Relaxed structures: Li2HfTeO6

In Li2HfTeO6, one O atom in 24 (4-fold site) was replaced by N, P or S. All runs used one cell of 40 atoms, in which the atoms and the lattice relaxed.

Li2HfTeO6 (R3), relaxed in HSE06:
{"group": "R3", "cell": {"a": 5.15, "c": 13.812}, "sites": [["Hf", "3a", 0, 0, 0.784], ["Li", "3a", 0, 0, 0.511], ["Li", "3a", 0, 0, 0.9994], ["O", "9b", 0.0239, 0.7162, 0.3725], ["O", "9b", 0.0441, 0.3393, 0.8797], ["Te", "3a", 0, 0, 0.2879]]}

N substituting for O (4-fold site) in Li2HfTeO6 (R3), 1 in 24, spin-polarized, relaxed in HSE06:
40
Lattice="5.1514 2.9736 -4.6113 5.1507 -2.9813 4.6055 0.007 -5.9772 -4.6229" pbc="T T T"
Li 2.57 -4.499 -6.781
Li 7.746 -4.488 -6.774
Li 5.131 -0.007 -6.709
O 4.505 -4.466 -6.292
O 6.743 -2.834 -6.293
O 4.212 -1.719 -6.271
Te 5.164 -3.013 -5.252
Li 2.623 -1.558 -4.546
O 3.239 -6.1 -4.081
O 8.448 -6.115 -4.088
O 0.864 -4.25 -4.086
O 6.035 -4.291 -4.118
O 3.661 -3.127 -4.051
O 8.79 -3.104 -4.07
O 5.828 -1.628 -4.079
O 3.436 0.193 -4.081
O 6.199 1.363 -4.085
Hf 2.565 -4.503 -2.998
Hf 7.745 -4.525 -3.024
Hf 5.16 -0.013 -2.988
Li 5.04 -2.994 -2.207
O 4.522 -7.431 -1.675
O 6.755 -5.785 -1.663
O 4.194 -4.693 -1.672
O 1.936 -2.959 -1.68
N 6.987 -2.93 -1.723
O 4.156 -1.313 -1.667
O 9.331 -1.3 -1.672
O 1.633 -0.202 -1.663
O 6.794 -0.171 -1.662
Te 5.157 -5.963 -0.64
Te 2.572 -1.497 -0.635
Te 7.733 -1.482 -0.626
Li 2.588 -4.477 -0.023
Li 5.145 -0.009 -0.012
O 5.834 -4.569 0.507
O 3.437 -2.76 0.527
O 6.231 -1.559 0.597
Hf 5.158 -2.974 1.609
Li 5.17 -2.981 4.554

N substituting for O (4-fold site) in Li2HfTeO6 (R3), 1 in 24, spin-polarized, relaxed in PBEsol:
40
Lattice="5.1667 2.9801 -4.6109 5.165 -2.9885 4.6037 0.0081 -5.9867 -4.619" pbc="T T T"
Li 2.583 -4.503 -6.83
Li 7.768 -4.496 -6.825
Li 5.146 -0.005 -6.766
O 4.511 -4.491 -6.291
O 6.782 -2.838 -6.289
O 4.218 -1.706 -6.27
Te 5.179 -3.02 -5.252
Li 2.629 -1.557 -4.579
O 3.259 -6.106 -4.055
O 8.479 -6.126 -4.066
O 0.861 -4.265 -4.061
O 6.047 -4.312 -4.097
O 5.858 -1.634 -4.052
O 3.444 0.183 -4.056
O 6.209 1.374 -4.064
O 3.663 -3.124 -4.035
O 8.809 -3.098 -4.047
Hf 2.573 -4.507 -2.996
Hf 7.764 -4.525 -3.024
Hf 5.174 -0.015 -2.988
Li 5.065 -2.999 -2.231
O 4.526 -7.457 -1.673
O 6.793 -5.792 -1.66
O 4.198 -4.682 -1.67
O 1.932 -2.979 -1.68
N 7.01 -2.957 -1.719
O 4.188 -1.317 -1.661
O 9.379 -1.3 -1.672
O 1.632 -0.184 -1.662
O 6.803 -0.158 -1.664
Te 5.171 -5.972 -0.641
Te 2.578 -1.499 -0.636
Te 7.755 -1.491 -0.633
Li 2.594 -4.485 -0.024
Li 5.158 -0.015 -0.024
O 5.862 -4.573 0.526
O 3.442 -2.775 0.55
O 6.242 -1.554 0.617
Hf 5.174 -2.978 1.609
Li 5.18 -2.989 4.551

N substituting for O (4-fold site) in Li2HfTeO6 (R3), 1 in 24, spin-polarized, relaxed in r2SCAN:
40
Lattice="5.1564 2.9758 -4.613 5.1556 -2.9838 4.607 0.0073 -5.9801 -4.6234" pbc="T T T"
Li 2.575 -4.498 -6.824
Li 7.753 -4.49 -6.82
Li 5.136 -0.007 -6.762
O 4.503 -4.476 -6.292
O 6.76 -2.838 -6.29
O 4.215 -1.71 -6.27
Te 5.169 -3.016 -5.253
Li 2.625 -1.558 -4.571
O 3.25 -6.102 -4.068
O 8.462 -6.121 -4.074
O 0.859 -4.258 -4.071
O 6.035 -4.301 -4.107
O 8.795 -3.098 -4.057
O 5.843 -1.632 -4.066
O 3.435 0.187 -4.067
O 6.202 1.372 -4.073
O 3.661 -3.122 -4.042
Hf 2.568 -4.504 -2.998
Hf 7.75 -4.523 -3.024
Hf 5.165 -0.014 -2.989
Li 5.047 -2.995 -2.233
O 4.518 -7.441 -1.671
O 6.771 -5.791 -1.658
O 4.197 -4.684 -1.668
O 1.931 -2.967 -1.677
N 6.991 -2.941 -1.718
O 4.171 -1.318 -1.662
O 9.351 -1.303 -1.669
O 1.634 -0.191 -1.66
O 6.799 -0.162 -1.66
Te 5.161 -5.966 -0.639
Te 2.574 -1.497 -0.635
Te 7.741 -1.484 -0.628
Li 2.59 -4.479 -0.029
Li 5.15 -0.012 -0.024
O 5.847 -4.572 0.521
O 3.435 -2.767 0.542
O 6.234 -1.552 0.61
Hf 5.164 -2.974 1.611
Li 5.173 -2.984 4.552

P substituting for O (4-fold site) in Li2HfTeO6 (R3), 1 in 24, spin-polarized, relaxed in HSE06:
40
Lattice="5.2046 2.9695 -4.6171 5.1935 -2.9865 4.5936 0.0201 -6.1219 -4.7133" pbc="T T T"
Li 2.614 -4.719 -6.871
Li 7.874 -4.584 -6.718
Li 5.213 -0.056 -6.701
O 4.59 -4.576 -6.365
O 6.805 -2.92 -6.368
O 4.266 -1.836 -6.324
Te 5.243 -3.133 -5.293
Li 5.238 -6.118 -4.698
Li 2.709 -1.626 -4.552
O 3.241 -6.256 -4.158
O 8.668 -6.292 -4.239
O 0.903 -4.383 -4.179
O 6.192 -4.428 -4.244
O 8.921 -3.283 -4.177
O 5.883 -1.648 -4.2
O 3.747 -3.25 -4.068
O 3.543 0.182 -4.073
O 6.26 1.31 -4.142
Hf 7.943 -4.77 -3.163
Hf 2.563 -4.676 -3.093
Hf 5.268 -0.047 -2.98
Li 4.398 -2.982 -2.167
P 6.642 -3.034 -1.863
O 4.617 -7.593 -1.782
O 6.846 -5.949 -1.759
O 4.197 -4.876 -1.76
O 2.088 -2.992 -1.771
O 9.456 -1.322 -1.748
O 4.145 -1.206 -1.664
O 1.624 -0.235 -1.671
O 6.904 -0.093 -1.65
Te 5.237 -6.098 -0.744
Te 2.579 -1.509 -0.642
Te 7.867 -1.476 -0.637
Li 2.653 -4.587 -0.071
O 5.873 -4.674 0.439
O 3.521 -2.788 0.436
O 6.374 -1.513 0.688
Hf 5.235 -2.999 1.536
Li 5.275 -2.986 4.428

P substituting for O (4-fold site) in Li2HfTeO6 (R3), 1 in 24, spin-polarized, relaxed in PBEsol:
40
Lattice="5.2218 2.9744 -4.6132 5.2098 -2.9979 4.5844 0.0264 -6.1335 -4.7033" pbc="T T T"
Li 7.907 -4.599 -6.792
Li 5.233 -0.052 -6.778
O 4.603 -4.601 -6.358
O 6.853 -2.929 -6.349
O 4.284 -1.82 -6.312
Te 5.267 -3.147 -5.28
Li 5.258 -6.147 -4.691
Li 2.72 -1.626 -4.558
O 8.697 -6.317 -4.219
O 6.218 -4.456 -4.211
O 5.92 -1.649 -4.167
O 3.267 -6.269 -4.115
O 0.903 -4.402 -4.148
O 8.96 -3.275 -4.141
O 6.264 1.329 -4.116
O 3.75 -3.251 -4.048
O 3.548 0.164 -4.043
Hf 7.993 -4.783 -3.16
Hf 2.573 -4.682 -3.082
Hf 5.282 -0.05 -2.974
Li 4.398 -2.981 -2.156
Li 2.615 1.403 -2.212
P 6.649 -3.061 -1.903
O 4.629 -7.628 -1.782
O 6.9 -5.967 -1.759
O 4.212 -4.872 -1.759
O 2.096 -3.009 -1.777
O 9.512 -1.329 -1.755
O 1.628 -0.213 -1.671
O 6.914 -0.081 -1.658
O 4.182 -1.207 -1.64
Te 5.264 -6.114 -0.752
Te 7.886 -1.497 -0.659
Te 2.58 -1.508 -0.636
Li 2.668 -4.601 -0.052
O 5.914 -4.675 0.448
O 3.52 -2.808 0.461
O 6.376 -1.524 0.691
Hf 5.255 -3.01 1.526
Li 5.279 -3.001 4.412

P substituting for O (4-fold site) in Li2HfTeO6 (R3), 1 in 24, spin-polarized, relaxed in r2SCAN:
40
Lattice="5.2104 2.9753 -4.6167 5.1999 -2.9921 4.594 0.0197 -6.131 -4.7117" pbc="T T T"
Li 7.882 -4.592 -6.788
Li 5.215 -0.053 -6.779
O 4.589 -4.591 -6.364
O 6.823 -2.928 -6.364
O 4.269 -1.831 -6.325
Te 5.248 -3.139 -5.294
Li 5.239 -6.13 -4.707
Li 2.711 -1.628 -4.558
O 8.682 -6.304 -4.22
O 0.896 -4.397 -4.161
O 6.195 -4.444 -4.236
O 8.93 -3.278 -4.155
O 5.895 -1.646 -4.191
O 3.252 -6.266 -4.139
O 3.745 -3.251 -4.061
O 3.54 0.177 -4.056
O 6.264 1.326 -4.124
Hf 7.948 -4.775 -3.161
Hf 2.566 -4.682 -3.09
Hf 5.272 -0.049 -2.982
Li 4.404 -2.985 -2.172
Li 2.606 1.408 -2.188
P 6.651 -3.045 -1.857
O 4.613 -7.613 -1.777
O 6.864 -5.966 -1.75
O 4.2 -4.876 -1.753
O 2.087 -3.002 -1.77
O 9.48 -1.322 -1.744
O 4.16 -1.209 -1.655
O 1.628 -0.222 -1.668
O 6.91 -0.083 -1.65
Te 5.242 -6.111 -0.742
Te 2.579 -1.51 -0.64
Te 7.876 -1.476 -0.639
Li 2.657 -4.592 -0.07
O 5.885 -4.686 0.46
O 3.519 -2.796 0.453
O 6.373 -1.509 0.697
Hf 5.244 -3.002 1.538
Li 5.279 -2.992 4.431

S substituting for O (4-fold site) in Li2HfTeO6 (R3), 1 in 24, relaxed in PBEsol:
40
Lattice="5.1979 2.9957 -4.5947 5.1929 -2.9712 4.605 -0.0188 -6.1167 -4.6969" pbc="T T T"
Li 2.578 -4.684 -6.831
Li 7.824 -4.563 -6.817
Li 5.188 -0.008 -6.83
O 4.537 -4.578 -6.344
O 6.792 -2.9 -6.334
O 4.224 -1.782 -6.339
Te 5.186 -3.093 -5.302
Li 5.179 -6.073 -4.672
Li 2.624 -1.565 -4.549
O 6.096 -4.383 -4.166
O 3.227 -6.235 -4.136
O 8.635 -6.207 -4.146
O 0.856 -4.407 -4.138
O 3.661 -3.213 -4.078
O 8.828 -3.229 -4.135
O 5.81 -1.622 -4.15
O 6.265 1.357 -4.078
O 3.517 0.239 -4.012
Hf 7.843 -4.695 -3.127
Hf 2.545 -4.642 -3.065
Hf 5.254 -0.022 -2.973
Li 4.643 -2.972 -2.377
O 4.561 -7.593 -1.758
O 6.816 -5.935 -1.721
O 4.195 -4.813 -1.748
O 2.025 -3.028 -1.73
O 4.191 -1.269 -1.672
O 9.431 -1.285 -1.695
O 1.633 -0.235 -1.681
S 6.747 -3.071 -1.648
O 6.878 -0.064 -1.605
Te 5.191 -6.086 -0.71
Te 2.597 -1.527 -0.646
Te 7.857 -1.401 -0.576
Li 0.1 0.004 -0.121
Li 2.601 -4.564 -0.046
O 3.501 -2.8 0.502
O 5.808 -4.729 0.588
O 6.345 -1.457 0.717
Hf 5.235 -2.985 1.561
